Crystal record: Ba2Cu2HfSe3S2 (C2/m)

This crystal was built from Ba2Cu2HfS5 (C2/m; itself a constructed crystal) by replacing 60% of the S by Se in an ordered pattern.

Method
We optimised the atoms and lattice with plane-wave r2SCAN in our DFT code, keeping the symmetry. We then ran the hybrid HSE06 (VASP) on the result. For comparison we relaxed it with PBEsol (our DFT code).

Computing times, on virtual CPUs of a shared Intel Xeon server
Method | k-points | One run
r2SCAN (our DFT code) | 6×6×6 | 2.2 min on 2 CPUs
r2SCAN (VASP) | 6×6×6 | not given
PBEsol (our DFT code) | 6×6×6 | 2.7 min on 1 CPU
mBJ (VASP) | 6×6×6 | not given
HSE06 (VASP) | 4×4×4 | not given
HISS (our DFT code) | 4×4×4 | 2.9 min on 2 CPUs
One run is the wall time to compute the 10-atom cell from scratch, at fixed geometry with those k-points, plus any analysis of its bands, orbitals and charges, which differs between methods. Semilocal runs correct the energies, forces and stresses of HISS (our DFT code) for a coarse k-mesh, and a single run's time leaves them out.

The formation energy's elemental references include the S8 molecule.

Structure
{"space_group": "C2/m (No. 12)", "abc_angstrom": [13.91, 4.031, 9.478], "angles": [90, 115.51, 90], "sites": [["Se", "2d", 0, 0.5, 0.5], ["S", "4i", 0.1383, 0, 0.2871], ["Se", "4i", 0.3855, 0, 0.0539], ["Cu", "4i", 0.5553, 0, 0.2874], ["Ba", "4i", 0.1822, 0, 0.6981], ["Hf", "2a", 0, 0, 0]]}

Properties
Property | r2SCAN | HSE06 | PBEsol
Band gap (eV) | 0.37 | 0.97 | 0.05
Formation energy (eV/atom) | −1.567 | n/a | −1.379
Volume per atom (Å³) | 23.98 | n/a | 22.88
Bulk modulus (GPa) | n/a | n/a | 56
Harmonic-mean electron mass (m_e) | 0.418 | n/a | n/a

In r2SCAN the gap is indirect; the valence edge is mainly Cu d and Se p; the conduction edge is mainly Hf d. The hybrid HISS in our DFT code disagrees on the band gap, giving 1.31 eV.

Stability
At 0 K, r2SCAN finds no imaginary vibration at the zone centre. Its r2SCAN energy of mixing from Ba2Cu2HfS5 and Ba2Cu2HfSe5 in the C2/m structure is +6 meV/atom.